Relaxed surfaces of Sr3Cd2As2Se2 (Pnnm)

Miller indices refer to the conventional cell with roughly a = 7.0 Å, b = 16.7 Å, c = 4.4 Å. A slab's termination, or an adsorbate's site, needn't be the most stable one. Unless it was free, the lattice is the bulk crystal's, which may come from another functional.

A (100) slab (16 As, 16 Cd, 16 Se and 24 Sr atoms), relaxed in r2SCAN+rVV10:
72
Lattice="8.9283 0 0 0 16.7381 0 0 0 28.9387" pbc="T T F"
Sr 0 8.036 7.889
Cd 0 15.052 9.052
Cd 4.464 15.05 9.069
Se 0 1.016 9.161
Se 4.464 1.007 9.164
Se 2.18 9.463 9.227
Se 6.748 9.463 9.227
Sr 2.238 3.258 9.35
Sr 6.691 3.258 9.35
As 4.464 5.321 9.436
As 0 5.496 9.375
Sr 4.464 11.553 9.653
As 2.239 13.813 9.665
As 6.689 13.813 9.665
Sr 0 11.675 9.795
Cd 2.378 6.778 10.012
Cd 6.551 6.778 10.012
Sr 2.229 0.014 11.063
Sr 6.7 0.014 11.063
Cd 2.207 9.902 12.019
Cd 6.721 9.902 12.019
Sr 4.464 5.03 12.59
Sr 0 5.057 12.555
As 2.22 2.826 12.65
As 6.708 2.826 12.65
Se 2.228 7.244 12.726
Se 6.7 7.244 12.726
As 4.464 11.135 12.821
Se 0 15.589 12.823
Se 4.464 15.608 12.817
As 0 11.16 12.905
Sr 2.249 13.391 13.001
Sr 6.679 13.391 13.001
Cd 0 1.561 13.434
Cd 4.464 1.579 13.426
Sr 0 8.364 14.485
Sr 4.464 8.374 14.454
Cd 0 15.159 15.513
Cd 4.464 15.177 15.504
Sr 2.215 3.347 15.937
Sr 6.713 3.347 15.937
As 4.464 5.578 16.034
Se 0 1.13 16.122
Se 4.464 1.149 16.116
As 0 5.603 16.118
Se 2.236 9.494 16.213
Se 6.692 9.494 16.213
Sr 0 11.708 16.349
As 2.244 13.912 16.289
As 6.685 13.912 16.289
Sr 4.464 11.681 16.383
Cd 2.257 6.836 16.919
Cd 6.671 6.836 16.919
Sr 2.236 16.724 17.876
Sr 6.693 16.724 17.876
Cd 2.087 9.961 18.927
Cd 6.842 9.961 18.927
Sr 4.464 5.063 19.144
As 2.225 2.925 19.274
As 6.703 2.925 19.274
Sr 0 5.186 19.286
As 0 11.417 19.503
As 4.464 11.242 19.564
Sr 2.226 13.48 19.589
Sr 6.702 13.48 19.589
Se 2.284 7.275 19.712
Se 6.644 7.275 19.712
Se 0 15.731 19.774
Se 4.464 15.722 19.778
Cd 0 1.688 19.87
Cd 4.464 1.686 19.887
Sr 4.464 8.702 21.05

A (100) slab (8 As, 8 Cd, 8 Se and 12 Sr atoms), relaxed in r2SCAN+rVV10:
36
Lattice="4.4641 0 0 0 16.7381 0 0 0 29.4751" pbc="T T F"
Sr 0 5.01 7.664
Se 2.232 7.101 7.761
As 2.232 2.81 7.906
Cd 0 1.72 8.571
Sr 0 8.227 9.39
Sr 2.232 3.33 11.031
Cd 0 15.064 11.102
As 0 5.55 11.162
Se 2.232 9.601 11.172
Se 0 1.013 11.251
As 2.232 13.886 11.743
Cd 2.232 6.829 11.846
Sr 0 11.717 11.763
Sr 2.232 0.072 13.143
Cd 2.232 9.99 13.969
Sr 0 5.089 14.386
As 2.232 2.852 14.615
Se 2.232 7.312 14.567
As 0 11.221 14.86
Se 0 15.681 14.908
Sr 2.232 13.458 15.089
Cd 0 1.621 15.506
Sr 0 8.441 16.332
Cd 0 15.198 17.629
Sr 2.232 3.348 17.712
As 0 5.517 17.732
Se 2.232 9.382 18.224
Se 0 1.232 18.303
As 2.232 13.919 18.314
Cd 2.232 6.695 18.373
Sr 0 11.699 18.444
Sr 2.232 16.596 20.086
Cd 2.232 10.089 20.904
As 0 11.179 21.569
Se 0 15.47 21.714
Sr 2.232 13.379 21.811

A (110) slab (8 As, 8 Cd, 8 Se and 12 Sr atoms), relaxed in r2SCAN+rVV10:
36
Lattice="4.4641 0 0 0 18.0551 0 0 0 29.2385" pbc="T T F"
As 0 8.026 7.855
Cd 2.232 9.347 8.088
Sr 2.232 6.01 8.528
Se 0 3.942 9.324
Se 2.232 11.114 10.127
Cd 0 1.454 10.242
Sr 0 8.973 10.879
As 2.232 0.565 11.309
Sr 0 12.701 11.363
Sr 2.232 3.789 11.47
As 2.232 6.953 11.839
Sr 0 16.758 12.275
Se 2.232 14.543 12.555
Cd 0 6.113 13.042
Se 0 3.376 13.543
As 0 10.837 13.881
Cd 2.232 12.286 14.195
Sr 2.232 1.491 14.618
Sr 2.232 8.661 14.62
Cd 2.232 15.922 15.044
As 0 17.371 15.357
Se 0 6.776 15.696
Cd 0 4.039 16.196
Se 2.232 13.664 16.683
Sr 0 11.449 16.963
As 2.232 3.2 17.399
Sr 2.232 6.363 17.769
As 2.232 9.587 17.93
Sr 0 15.506 17.875
Sr 0 1.179 18.36
Cd 0 8.698 18.996
Se 2.232 17.093 19.111
Se 0 6.21 19.914
Sr 2.232 4.142 20.71
Cd 2.232 0.805 21.151
As 0 2.126 21.383
